Relaxed structures from a DFT study of a Si dangling bond (backed by three Si) near the interface of Si2N2O on Si(001)

They can include metastable forms and reference structures, such as a clean host or a free molecule. Learned potentials proposed many of the starting structures, and made any amorphous part.

A reaction's end (FH8N50O25Si161, net moment 1 μB), relaxed in r2SCAN:
245
Lattice="11.5491 0 0 0 11.5491 0 -0.0578 0.2343 28.0609" pbc="T T T"
O 7.358 7.501 0.098
N 11.311 0.207 0.163
N 3.503 3.313 0.366
Si 9.488 3.889 0.73
Si 10.714 7.334 0.707
Si 6.535 11.487 0.665
Si 1.366 0.326 0.888
Si 5.099 3.697 0.921
Si 5.9 7.649 0.861
Si 1.479 7.772 0.912
Si 9.684 0.079 0.974
Si 2.081 4.016 1.136
Si 1.902 9.816 2.041
Si 5.814 1.81 2.105
Si 9.596 5.832 2.134
Si 5.952 9.657 2.104
Si 9.521 2.04 2.248
Si 5.577 5.72 2.174
Si 1.663 2.081 2.406
Si 1.948 5.968 2.372
Si 9.679 9.758 2.367
Si 3.893 9.766 3.388
Si 3.802 1.915 3.48
Si 7.614 5.836 3.467
Si 7.619 1.996 3.591
Si 11.485 5.758 3.601
Si 0.084 9.696 3.599
Si 7.727 9.659 3.631
Si 11.354 2.021 3.737
Si 3.84 5.924 3.706
Si 3.818 0.053 4.893
Si 3.834 3.873 4.873
Si 7.664 3.945 4.9
Si 7.663 7.72 4.936
Si 11.526 7.74 4.924
Si 3.86 7.899 4.921
Si 11.496 0.048 4.997
Si 7.663 0.07 4.954
Si 11.477 3.926 5.048
Si 1.909 0.066 6.293
Si 5.728 0.082 6.287
Si 1.926 3.889 6.272
Si 5.738 3.938 6.258
Si 9.54 3.937 6.335
Si 9.595 7.749 6.304
Si 1.918 7.782 6.277
Si 5.752 7.809 6.319
Si 9.57 11.594 6.336
Si 5.747 2.024 7.633
Si 1.934 5.823 7.614
Si 5.725 5.843 7.646
Si 1.913 1.993 7.653
Si 9.578 1.997 7.666
Si 9.581 5.839 7.693
Si 1.892 9.697 7.658
Si 5.751 9.733 7.677
Si 9.57 9.677 7.689
Si 3.832 2.03 9.006
Si 7.655 2.008 9.019
Si 11.524 2.005 8.999
Si 0.006 5.802 8.984
Si 3.813 5.818 9.021
Si 7.644 5.834 9.031
Si 3.819 9.719 9.028
Si 11.524 9.694 9.023
Si 7.652 9.724 9.06
Si 0.001 7.724 10.323
Si 3.819 7.757 10.336
Si -0.022 0.097 10.365
Si 3.831 0.131 10.373
Si 7.658 0.122 10.413
Si -0.01 3.903 10.401
Si 3.807 3.91 10.427
Si 7.659 3.904 10.417
Si 7.64 7.766 10.361
Si 9.61 7.732 11.637
Si 9.612 0.11 11.731
Si 1.907 0.17 11.727
Si 5.717 7.727 11.711
Si 1.912 7.763 11.697
Si 5.724 0.132 11.776
Si 1.886 3.905 11.823
Si 5.73 3.884 11.795
Si 9.609 3.898 11.767
Si 9.624 9.659 12.948
Si 1.903 9.747 12.955
Si 5.694 9.679 12.988
Si 5.746 5.818 13.118
Si 1.918 5.879 13.12
Si 9.573 5.865 13.061
Si 9.656 1.986 13.181
Si 1.885 2.002 13.266
Si 5.719 2.014 13.259
Si 7.667 9.546 14.206
Si 3.771 9.704 14.338
Si -0.001 9.831 14.28
Si 11.49 5.999 14.392
Si 7.733 1.944 14.529
Si 3.849 5.808 14.511
Si 7.677 5.781 14.472
Si 3.787 1.992 14.71
Si 11.514 2.046 14.695
Si 7.66 11.372 15.592
Si 3.778 7.811 15.719
Si 7.601 7.754 15.735
Si -0.019 8.004 15.668
Si 7.824 3.893 15.905
Si 0.001 4.197 15.85
Si 3.797 11.448 15.909
Si 11.439 11.499 15.941
Si 3.806 4.011 16.086
Si 9.56 8.226 16.909
Si 5.846 10.699 16.893
Si 1.857 7.875 17.082
Si 5.652 8.185 17.06
Si 5.896 3.679 17.221
Si 9.368 11.126 17.165
Si 9.74 4.424 17.325
Si 1.799 4.653 17.326
Si 1.828 11.113 17.256
O 9.291 1.017 17.995
N 1.69 6.312 18.027
N 1.907 9.454 17.979
N 9.104 9.597 18.05
N 6.085 2.203 18.256
H 10.087 3.353 18.283
O 5.319 7.277 18.429
O 1.492 3.513 18.486
Si 9.773 6.588 18.466
N 1.933 0.669 18.599
N 6.311 4.704 18.617
Si 6.157 0.505 18.72
N 8.262 7.161 19.09
Si 1.729 2.214 19.415
Si 5.504 5.986 19.418
Si 8.854 1.47 19.479
Si 6.646 3.273 19.497
Si 8.303 8.857 19.477
N 11.025 7.051 19.645
N 4.859 11.22 19.599
Si 3.319 0.352 19.707
Si 1.12 6.562 19.683
Si 1.659 9.464 19.685
N 7.502 0.488 19.866
H 7.915 6.681 19.916
O 6.82 9.395 19.931
N 3.376 2.061 19.957
N 8.246 3.029 19.956
N 4.111 5.143 19.99
O 0.081 9.663 20.029
N 2.111 7.919 20.338
O 10.128 1.18 20.437
N 2.52 10.641 20.605
Si 4.123 3.419 20.658
Si 10.851 8.408 20.723
Si 5.514 10.021 20.747
O 5.716 3.127 20.838
N 1.345 5.316 20.778
O 6.272 6.483 20.823
N 0.813 2.493 20.931
N 9.233 8.797 20.939
Si 3.003 5.478 21.238
N 4.731 8.6 21.433
Si 7.493 0.349 21.584
Si 10.849 2.079 21.586
Si 8.434 3.28 21.673
O 10.046 3.509 21.776
Si 1.349 3.902 21.782
Si 3.079 8.139 21.807
N 3.066 3.885 21.875
N 6.025 11.15 21.983
H 7.697 4.457 22.114
Si 5.915 7.459 22.103
O -0.018 8.197 22.189
Si 2.416 10.791 22.28
N 8.716 10.991 22.327
N 8.036 1.786 22.476
N 3.064 6.588 22.511
Si 8.688 9.306 22.476
O 3.608 0.193 22.721
N 7.174 8.484 22.741
O 1.073 11.442 22.847
N 2.584 9.269 22.985
Si 5.13 0.34 23.214
N 10.749 1.439 23.211
Si 9.134 0.734 23.398
N 5.156 2.052 23.382
H 6.032 2.554 23.427
N 0.799 4.259 23.416
N 5.396 6.387 23.456
H 6.805 8.801 23.64
Si 11.105 8.086 23.752
Si 0.81 1.109 23.892
O 7.956 6.074 23.878
N 10.538 6.512 23.949
N 9.737 9.137 23.906
N 2.185 2.155 23.963
Si 3.79 5.978 23.979
Si 3.852 2.618 24.298
Si 11.315 5.101 24.399
N 3.49 4.33 24.451
Si 6.532 5.974 24.616
Si 2.193 9.368 24.644
Si 1.874 3.721 24.699
Si 9.216 5.968 24.841
N 5.409 11.366 24.807
N 0.89 8.209 24.855
N 8.501 11.591 24.885
N 9.877 4.375 25.032
H 1.753 10.695 24.954
H 5.263 10.411 25.105
O 6.551 4.471 25.225
Si 9.184 10.055 25.257
N 3.244 6.808 25.387
O 0.571 0.742 25.457
O 3.465 9.322 25.726
N 0.757 5.476 25.814
O 6.431 7.11 25.785
Si 1.55 6.97 25.867
N 4.116 2.071 25.966
O 8.01 9.224 26.036
Si 5.409 0.976 26.066
N 6.851 1.962 26.15
O 8.921 6.732 26.244
O 10.408 10.522 26.224
N 9.782 1.748 26.32
Si 8.247 0.988 26.357
N 1.627 3.212 26.356
Si 9.756 3.44 26.45
Si 10.97 0.49 26.531
Si 6.869 3.629 26.6
Si 7.695 7.745 26.597
Si 3.59 7.964 26.624
Si 2.937 2.411 27.149
Si 0.797 4.407 27.26
N 8.364 3.893 27.368
N 2.05 7.657 27.384
O 5.438 11.656 27.456
O 5.775 4.244 27.579
N 10.787 3.968 27.706
H 10.973 6.534 27.735
O 4.741 8.074 27.72
O 2.408 0.988 27.796
F 9.839 8.638 27.876
N 8.133 0.281 27.993

A reaction's end (FH8N50O25Si161, net moment 1 μB), relaxed in HSE06:
245
Lattice="11.5491 0 0 0 11.5491 0 -0.0578 0.2343 28.0609" pbc="T T T"
O 7.337 7.508 0.098
N 11.322 0.205 0.156
N 3.502 3.306 0.37
Si 9.492 3.891 0.733
Si 6.537 11.495 0.671
Si 1.379 0.313 0.894
Si 5.095 3.685 0.942
Si 5.881 7.634 0.873
Si 1.397 7.728 0.944
Si 9.693 0.093 0.979
Si 2.08 3.998 1.148
Si 10.57 7.728 1.308
Si 5.818 1.802 2.125
Si 9.606 5.799 2.149
Si 5.955 9.65 2.101
Si 1.888 9.791 2.05
Si 5.584 5.704 2.196
Si 9.538 2.045 2.261
Si 9.738 9.677 2.264
Si 1.669 2.064 2.416
Si 1.938 5.944 2.387
Si 3.892 9.753 3.384
Si 3.806 1.901 3.492
Si 7.626 5.792 3.482
Si 7.632 1.977 3.601
Si 11.484 5.757 3.619
Si 7.773 9.612 3.581
Si 0.082 9.732 3.622
Si 3.836 5.912 3.712
Si 11.366 2.026 3.758
Si 3.84 3.862 4.881
Si 7.671 3.916 4.919
Si 7.682 7.696 4.924
Si 11.532 7.751 4.922
Si 3.863 7.89 4.923
Si 3.828 11.584 4.897
Si 7.7 11.573 4.922
Si 11.52 0.064 5.025
Si 11.494 3.925 5.069
Si 1.93 0.064 6.31
Si 5.758 0.053 6.265
Si 1.941 3.876 6.289
Si 5.744 3.917 6.267
Si 9.551 3.923 6.346
Si 9.606 7.74 6.305
Si 1.921 7.779 6.281
Si 5.766 7.795 6.308
Si 9.583 11.587 6.342
Si 5.763 1.995 7.625
Si 1.943 5.818 7.616
Si 5.736 5.831 7.642
Si 1.932 1.984 7.669
Si 9.584 1.985 7.675
Si 9.588 5.831 7.695
Si 1.903 9.69 7.665
Si 5.763 9.716 7.671
Si 9.578 9.667 7.69
Si -0.016 1.993 9.002
Si 3.853 2.012 9.01
Si 7.661 1.998 9.023
Si 0.014 5.793 8.984
Si 3.825 5.81 9.019
Si 7.651 5.825 9.031
Si -0.018 9.684 9.024
Si 3.832 9.71 9.027
Si 7.66 9.715 9.059
Si 0.008 7.715 10.322
Si 3.828 7.748 10.335
Si -0.015 0.086 10.368
Si 3.841 0.117 10.377
Si 7.663 0.111 10.415
Si -0.003 3.893 10.401
Si 3.82 3.899 10.423
Si 7.663 3.896 10.418
Si 7.646 7.758 10.361
Si 9.617 7.723 11.635
Si 9.617 0.1 11.731
Si 1.914 0.159 11.726
Si 5.722 7.722 11.71
Si 1.919 7.753 11.694
Si 5.731 0.123 11.78
Si 1.896 3.894 11.818
Si 5.736 3.878 11.796
Si 9.615 3.889 11.765
Si 9.63 9.649 12.947
Si 1.909 9.737 12.953
Si 5.698 9.672 12.99
Si 5.748 5.815 13.115
Si 1.923 5.868 13.115
Si 9.577 5.856 13.058
Si 9.659 1.978 13.179
Si 1.89 1.992 13.262
Si 5.722 2.008 13.257
Si 7.672 9.54 14.202
Si 3.775 9.694 14.339
Si 0.004 9.824 14.277
Si 11.495 5.991 14.389
Si 7.735 1.94 14.526
Si 3.852 5.801 14.508
Si 7.678 5.779 14.466
Si 3.789 1.983 14.707
Si 11.518 2.038 14.691
Si 7.66 11.366 15.588
Si 3.776 7.803 15.72
Si 7.601 7.751 15.729
Si -0.018 7.998 15.665
Si -0.001 4.19 15.847
Si 7.817 3.893 15.898
Si 3.797 11.438 15.907
Si 11.44 11.491 15.939
Si 3.804 4.002 16.079
Si 9.557 8.228 16.903
Si 5.848 10.686 16.889
Si 1.854 7.867 17.082
Si 5.654 8.173 17.056
Si 5.893 3.667 17.221
Si 9.367 11.121 17.159
Si 9.73 4.429 17.309
Si 1.798 4.645 17.323
Si 1.83 11.105 17.258
O 9.289 1.004 18.001
N 1.689 6.304 18.025
N 1.906 9.447 17.979
N 9.107 9.594 18.041
N 6.083 2.193 18.254
H 10.053 3.36 18.275
O 5.328 7.258 18.42
O 1.496 3.503 18.482
Si 9.771 6.591 18.455
N 1.941 0.664 18.601
N 6.3 4.686 18.619
Si 6.156 0.497 18.716
N 8.265 7.164 19.084
Si 1.732 2.21 19.418
Si 5.502 5.973 19.417
Si 8.847 1.462 19.479
Si 6.637 3.258 19.499
Si 8.305 8.858 19.463
N 11.024 7.046 19.635
N 4.861 11.216 19.595
Si 3.321 0.348 19.704
Si 1.119 6.556 19.677
Si 1.663 9.455 19.682
N 7.494 0.487 19.869
H 7.907 6.686 19.904
O 6.825 9.402 19.92
N 3.372 2.055 19.965
N 8.241 3.02 19.956
N 4.109 5.135 19.998
O 0.089 9.654 20.033
N 2.111 7.91 20.333
O 10.12 1.177 20.439
N 2.531 10.63 20.601
Si 4.117 3.418 20.66
Si 10.851 8.399 20.71
Si 5.519 10.019 20.739
O 5.708 3.119 20.838
N 1.344 5.315 20.781
O 6.271 6.471 20.822
N 0.808 2.495 20.932
N 9.235 8.803 20.925
Si 2.999 5.477 21.242
N 4.739 8.592 21.416
Si 7.486 0.346 21.583
Si 10.844 2.076 21.58
Si 8.431 3.269 21.668
O 10.041 3.499 21.775
Si 1.342 3.904 21.789
Si 3.088 8.136 21.792
N 3.059 3.883 21.878
N 6.02 11.147 21.984
H 7.693 4.442 22.116
Si 5.909 7.45 22.095
O -0.038 8.174 22.179
Si 2.428 10.788 22.274
N 8.701 10.985 22.334
N 8.037 1.777 22.475
N 3.067 6.591 22.508
Si 8.684 9.3 22.459
O 3.608 0.198 22.724
N 7.17 8.482 22.725
O 1.082 11.434 22.837
N 2.614 9.268 22.97
Si 5.128 0.338 23.218
N 10.75 1.426 23.2
Si 9.136 0.729 23.389
N 5.158 2.048 23.391
H 6.03 2.554 23.419
N 0.791 4.271 23.431
N 5.38 6.394 23.461
H 6.774 8.838 23.594
Si 11.1 8.077 23.743
Si 0.811 1.097 23.876
O 7.942 6.07 23.874
N 9.735 9.143 23.894
N 2.179 2.15 23.96
Si 3.771 5.985 23.99
N 10.517 6.516 23.981
Si 3.851 2.618 24.299
N 3.48 4.328 24.445
Si 11.306 5.108 24.425
Si 6.521 5.994 24.619
Si 2.217 9.346 24.624
Si 1.871 3.708 24.688
N 0.914 8.2 24.798
N 5.405 11.365 24.813
Si 9.191 5.947 24.851
H 1.779 10.678 24.929
N 8.521 11.595 24.897
N 9.866 4.363 25.027
H 5.187 10.427 25.122
Si 9.165 10.052 25.234
O 6.545 4.507 25.261
O 0.555 0.704 25.434
N 3.207 6.796 25.409
O 3.456 9.297 25.742
O 6.409 7.162 25.757
N 0.709 5.502 25.853
Si 1.507 6.986 25.874
N 4.112 2.077 25.964
Si 5.412 0.988 26.062
N 6.856 1.97 26.135
O 8.089 9.193 26.1
N 9.789 1.754 26.32
N 1.623 3.223 26.347
O 8.845 6.643 26.274
O 10.395 10.514 26.25
Si 8.248 1 26.369
Si 10.977 0.521 26.538
Si 9.756 3.451 26.455
Si 6.872 3.633 26.611
Si 7.677 7.716 26.604
Si 3.542 7.944 26.658
H 10.813 9.218 26.77
F 10.764 8.255 26.904
Si 2.933 2.42 27.15
Si 0.799 4.413 27.264
N 8.367 3.869 27.381
N 1.982 7.662 27.4
O 5.449 11.679 27.456
O 5.785 4.22 27.608
N 10.783 3.997 27.702
O 4.697 8.017 27.75
O 2.397 0.999 27.79
N 8.138 0.297 27.996

A reaction's end (FH8N50O25Si161, net moment 1 μB), relaxed in HSE06:
245
Lattice="11.5491 0 0 0 11.5491 0 -0.0578 0.2343 28.0609" pbc="T T T"
O 7.323 7.47 0.065
N 11.325 0.25 0.173
N 3.508 3.327 0.365
Si 1.151 8.277 0.481
Si 9.503 3.913 0.714
Si 6.548 11.499 0.674
Si 5.881 7.625 0.846
Si 1.378 0.36 0.912
Si 5.102 3.693 0.94
Si 9.704 0.116 0.98
Si 2.094 4.05 1.12
Si 10.419 7.825 1.099
Si 5.82 1.811 2.124
Si 9.608 5.85 2.112
Si 5.972 9.645 2.088
Si 1.92 9.849 2.089
Si 5.586 5.713 2.192
Si 9.53 2.074 2.253
Si 9.75 9.725 2.314
Si 1.674 2.124 2.415
Si 1.961 5.954 2.403
Si 3.924 9.757 3.394
Si 3.808 1.924 3.488
Si 7.633 5.815 3.469
Si 7.63 2.003 3.601
Si 11.486 5.815 3.592
Si 7.769 9.638 3.596
Si 0.108 9.776 3.644
Si 11.363 2.07 3.745
Si 3.851 5.927 3.72
Si 3.83 0.054 4.893
Si 7.691 0.052 4.928
Si 3.846 3.873 4.888
Si 7.671 3.943 4.915
Si 7.684 7.713 4.925
Si -0.007 7.788 4.929
Si 3.877 7.902 4.932
Si 11.518 0.107 5.027
Si 11.485 3.975 5.049
Si 1.93 0.087 6.307
Si 5.753 0.077 6.27
Si 9.579 0.063 6.342
Si 1.934 3.907 6.275
Si 5.75 3.939 6.271
Si 9.549 3.954 6.343
Si 1.932 7.796 6.282
Si 5.776 7.809 6.316
Si 9.609 7.76 6.304
Si 5.762 2.016 7.63
Si 1.945 5.837 7.619
Si 1.926 2.011 7.661
Si 9.586 2.01 7.671
Si 5.739 5.848 7.65
Si 9.59 5.853 7.699
Si 1.902 9.711 7.662
Si 5.765 9.735 7.672
Si 9.581 9.689 7.688
Si -0.017 2.01 9.001
Si 3.847 2.035 9.006
Si 7.663 2.016 9.023
Si 0.015 5.808 8.987
Si 3.825 5.825 9.023
Si 7.654 5.841 9.037
Si -0.017 9.699 9.024
Si 3.832 9.726 9.026
Si 7.663 9.731 9.059
Si 0.008 7.73 10.324
Si 3.826 7.764 10.335
Si -0.015 0.101 10.366
Si 3.838 0.135 10.372
Si 7.665 0.126 10.414
Si -0.003 3.907 10.403
Si 3.818 3.914 10.427
Si 7.665 3.91 10.421
Si 7.647 7.774 10.363
Si 9.617 7.734 11.637
Si 9.619 0.111 11.731
Si 1.913 0.17 11.725
Si 5.721 7.734 11.71
Si 1.918 7.764 11.696
Si 5.73 0.136 11.775
Si 1.894 3.904 11.821
Si 5.736 3.888 11.797
Si 9.616 3.898 11.768
Si 9.629 9.659 12.948
Si 1.907 9.747 12.953
Si 5.696 9.684 12.988
Si 5.747 5.825 13.115
Si 1.922 5.878 13.117
Si 9.577 5.866 13.06
Si 9.66 1.985 13.18
Si 1.889 2 13.264
Si 5.721 2.016 13.258
Si 7.67 9.547 14.201
Si 3.773 9.701 14.338
Si 0.003 9.829 14.279
Si 11.494 5.997 14.391
Si 7.735 1.943 14.526
Si 3.852 5.806 14.507
Si 7.677 5.784 14.466
Si 3.788 1.986 14.708
Si 11.517 2.04 14.694
Si 7.658 11.37 15.59
Si 3.773 7.807 15.718
Si 7.6 7.757 15.727
Si -0.021 8.003 15.668
Si -0.002 4.193 15.847
Si 7.816 3.895 15.897
Si 3.795 11.44 15.91
Si 11.44 11.492 15.943
Si 3.805 4.005 16.078
Si 9.554 8.229 16.907
Si 5.845 10.686 16.89
Si 1.852 7.865 17.084
Si 5.652 8.173 17.053
Si 5.893 3.662 17.221
Si 9.364 11.119 17.161
Si 9.729 4.43 17.309
Si 1.798 4.641 17.323
Si 1.829 11.097 17.263
O 9.287 1.001 18
N 1.686 6.301 18.023
N 1.906 9.441 17.983
N 9.102 9.593 18.045
N 6.082 2.187 18.252
H 10.052 3.357 18.27
O 5.324 7.25 18.41
O 1.5 3.488 18.472
Si 9.77 6.59 18.458
N 1.936 0.647 18.609
N 6.306 4.682 18.615
Si 6.152 0.491 18.721
N 8.262 7.163 19.082
Si 1.732 2.198 19.415
Si 5.5 5.967 19.41
Si 8.847 1.451 19.481
Si 6.641 3.253 19.496
Si 8.303 8.855 19.471
N 11.021 7.043 19.638
N 4.858 11.206 19.598
Si 3.317 0.334 19.713
Si 1.114 6.551 19.677
Si 1.661 9.448 19.688
N 7.491 0.477 19.869
N 8.243 3.01 19.949
H 7.901 6.682 19.899
O 6.82 9.39 19.928
N 3.373 2.042 19.961
N 4.108 5.123 19.983
O 0.086 9.648 20.034
N 2.106 7.901 20.336
O 10.119 1.163 20.438
N 2.531 10.616 20.614
Si 4.119 3.407 20.651
Si 10.848 8.396 20.718
Si 5.514 10.01 20.747
O 5.71 3.112 20.833
N 1.341 5.3 20.767
O 6.265 6.472 20.81
N 0.806 2.481 20.923
N 9.232 8.797 20.932
Si 2.996 5.465 21.225
N 4.729 8.587 21.427
Si 7.487 0.336 21.585
Si 10.844 2.061 21.581
Si 8.433 3.257 21.663
O 10.043 3.487 21.77
Si 1.343 3.889 21.775
Si 3.078 8.125 21.801
N 3.059 3.873 21.864
N 6.02 11.137 21.987
H 7.693 4.432 22.098
Si 5.908 7.442 22.092
O -0.037 8.175 22.186
Si 2.42 10.765 22.29
N 8.703 10.977 22.334
N 8.037 1.768 22.472
N 3.06 6.572 22.497
Si 8.682 9.292 22.473
N 7.171 8.462 22.733
O 3.609 11.709 22.748
O 1.077 11.426 22.84
N 2.582 9.241 22.99
Si 5.131 0.317 23.228
N 10.748 1.417 23.202
Si 9.132 0.72 23.396
N 5.154 2.028 23.389
H 6.028 2.533 23.415
N 0.796 4.248 23.413
N 5.38 6.371 23.441
H 6.81 8.763 23.637
Si 11.081 8.063 23.746
O 7.923 6.015 23.815
Si 0.805 1.084 23.887
N 10.511 6.487 23.934
N 9.731 9.133 23.906
N 2.181 2.133 23.961
Si 3.779 5.958 23.963
Si 3.851 2.598 24.298
N 3.483 4.309 24.433
Si 11.3 5.083 24.393
Si 6.519 5.971 24.601
Si 2.173 9.335 24.646
Si 1.873 3.695 24.678
Si 9.178 5.908 24.784
N 0.867 8.184 24.845
N 5.413 11.358 24.825
H 1.734 10.668 24.936
N 8.507 11.592 24.892
N 9.865 4.335 24.998
H 5.26 10.409 25.134
O 6.541 4.487 25.253
Si 9.178 10.05 25.262
O 0.556 0.708 25.447
N 3.222 6.779 25.374
O 6.413 7.138 25.733
N 0.71 5.475 25.815
Si 1.531 6.941 25.837
O 3.407 9.284 25.767
N 4.12 2.072 25.968
O 8.015 9.193 26.022
Si 5.42 0.983 26.069
N 6.862 1.967 26.151
O 8.835 6.619 26.19
N 9.792 1.75 26.33
N 1.635 3.219 26.345
O 10.364 10.529 26.272
Si 8.258 0.992 26.366
Si 9.759 3.442 26.442
Si 10.969 0.488 26.542
Si 6.877 3.631 26.611
Si 7.692 7.711 26.571
Si 3.543 7.91 26.642
Si 2.943 2.423 27.151
Si 0.804 4.411 27.243
N 8.375 3.884 27.373
N 2.006 7.552 27.393
O 5.454 11.678 27.466
O 5.798 4.23 27.612
N 10.788 4.01 27.684
O 4.697 8.014 27.73
F 9.794 8.264 27.66
H 0.542 9.588 27.662
O 2.413 1.012 27.812
N 8.145 0.299 28.007
